Relaxed structures: I41/a CaWO4(001) on Pnma Sb2S3(100)

3 cells of CaWO4(001) on 2 of Sb2S3(100), with [110] along [010]; the film is strained by +4.0% and +1.3% in the plane and −1.6% along its normal. The learned potential PET-MAD placed the film on the substrate, for up to three pairs of terminations. DFT then relaxed up to 6 Å on each side of the interface, with the rest of the substrate held and the rest of the film rigid, and the same atoms of each slab alone.

The strained slab of I41/a CaWO4(001) alone (21 Ca, 84 O and 21 W atoms), relaxed in r2SCAN+rVV10:
126
Lattice="-7.6777 0 0 -3.8389 -11.2201 0 0 0 32" pbc="T T F"
O -10.137 -9.27 6.758
O -7.265 -8.864 6.758
O -6.298 -5.53 6.758
O -3.426 -5.124 6.758
O -2.459 -1.79 6.758
O -7.265 -1.384 6.758
W -8.701 -9.068 7.751
Ca -4.859 -9.069 7.806
Ca -8.698 -5.329 7.806
W -4.862 -5.328 7.751
Ca -4.859 -1.589 7.806
W -1.023 -1.588 7.751
O -8.413 -10.634 8.652
O -8.986 -7.502 8.653
O -4.574 -6.894 8.652
O -5.147 -3.762 8.653
O -8.413 -3.154 8.652
O -1.308 -0.022 8.653
O -10.905 -9.452 9.506
O -6.49 -8.686 9.505
O -7.066 -5.712 9.506
O -2.651 -4.946 9.505
O -3.227 -1.972 9.506
O -6.49 -1.206 9.505
Ca -6.778 -10.939 10.435
Ca -2.939 -7.199 10.435
Ca -6.778 -3.459 10.435
W -10.614 -10.939 10.474
W -6.775 -7.199 10.474
W -2.936 -3.459 10.474
O -9.147 -10.608 11.444
O -8.239 -7.531 11.447
O -5.308 -6.868 11.444
O -4.4 -3.791 11.447
O -1.469 -3.128 11.444
O -0.561 -0.051 11.447
O -6.302 -9.402 12.248
O -3.404 -8.739 12.25
O -2.463 -5.662 12.248
O -7.243 -4.999 12.25
O -6.302 -1.922 12.248
O -3.404 -1.258 12.25
W -4.854 -9.07 13.243
W -8.693 -5.33 13.243
W -4.854 -1.59 13.243
Ca -8.694 -9.071 13.252
Ca -4.855 -5.331 13.252
Ca -1.016 -1.591 13.252
O -4.506 -10.531 14.231
O -5.209 -7.611 14.23
O -8.345 -6.791 14.231
O -1.37 -3.871 14.23
O -4.506 -3.051 14.231
O -5.209 -0.131 14.23
O -7.13 -9.483 15.023
O -10.261 -8.66 15.02
O -3.291 -5.743 15.023
O -6.422 -4.92 15.02
O -7.13 -2.003 15.023
O -2.584 -1.18 15.02
Ca -10.613 -10.942 16
W -6.774 -10.942 16.009
Ca -6.774 -7.202 16
W -2.935 -7.202 16.009
W -6.774 -3.462 16.009
Ca -2.935 -3.462 16
O -5.323 -10.607 16.999
O -4.384 -7.535 17.004
O -9.162 -6.867 16.999
O -8.223 -3.794 17.004
O -5.323 -3.127 16.999
O -4.384 -0.054 17.004
O -10.141 -9.402 17.787
O -7.243 -8.739 17.789
O -6.302 -5.662 17.787
O -3.404 -4.999 17.789
O -2.463 -1.922 17.787
O -7.243 -1.258 17.789
W -8.693 -9.07 18.782
Ca -4.855 -9.071 18.791
Ca -8.694 -5.331 18.791
W -4.854 -5.33 18.782
Ca -4.855 -1.591 18.791
W -1.015 -1.59 18.782
O -8.345 -10.531 19.77
O -9.048 -7.611 19.769
O -4.506 -6.791 19.77
O -5.209 -3.871 19.769
O -8.345 -3.051 19.77
O -1.37 -0.131 19.769
O -3.258 -9.5 20.594
O -6.458 -8.64 20.59
O -7.097 -5.76 20.594
O -2.619 -4.9 20.59
O -3.258 -2.02 20.594
O -6.458 -1.16 20.59
W -10.616 -10.941 21.598
Ca -6.777 -10.942 21.582
W -6.777 -7.201 21.598
Ca -2.938 -7.202 21.582
Ca -6.777 -3.462 21.582
W -2.938 -3.461 21.598
O -9.091 -10.656 22.512
O -8.303 -7.484 22.513
O -5.252 -6.916 22.512
O -4.464 -3.744 22.513
O -1.414 -3.176 22.512
O -0.625 -0.004 22.513
O -6.451 -9.323 23.384
O -3.266 -8.809 23.393
O -2.612 -5.583 23.384
O -7.105 -5.069 23.393
O -6.451 -1.843 23.384
O -3.266 -1.329 23.393
Ca -8.699 -9.07 24.231
Ca -4.86 -5.33 24.231
Ca -1.021 -1.59 24.231
W -4.86 -9.07 24.258
W -8.699 -5.33 24.258
W -4.86 -1.59 24.258
O -4.688 -10.515 25.247
O -8.527 -6.775 25.247
O -4.688 -3.035 25.247
O -5.033 -7.626 25.251
O -8.872 -3.886 25.251
O -5.033 -0.146 25.251
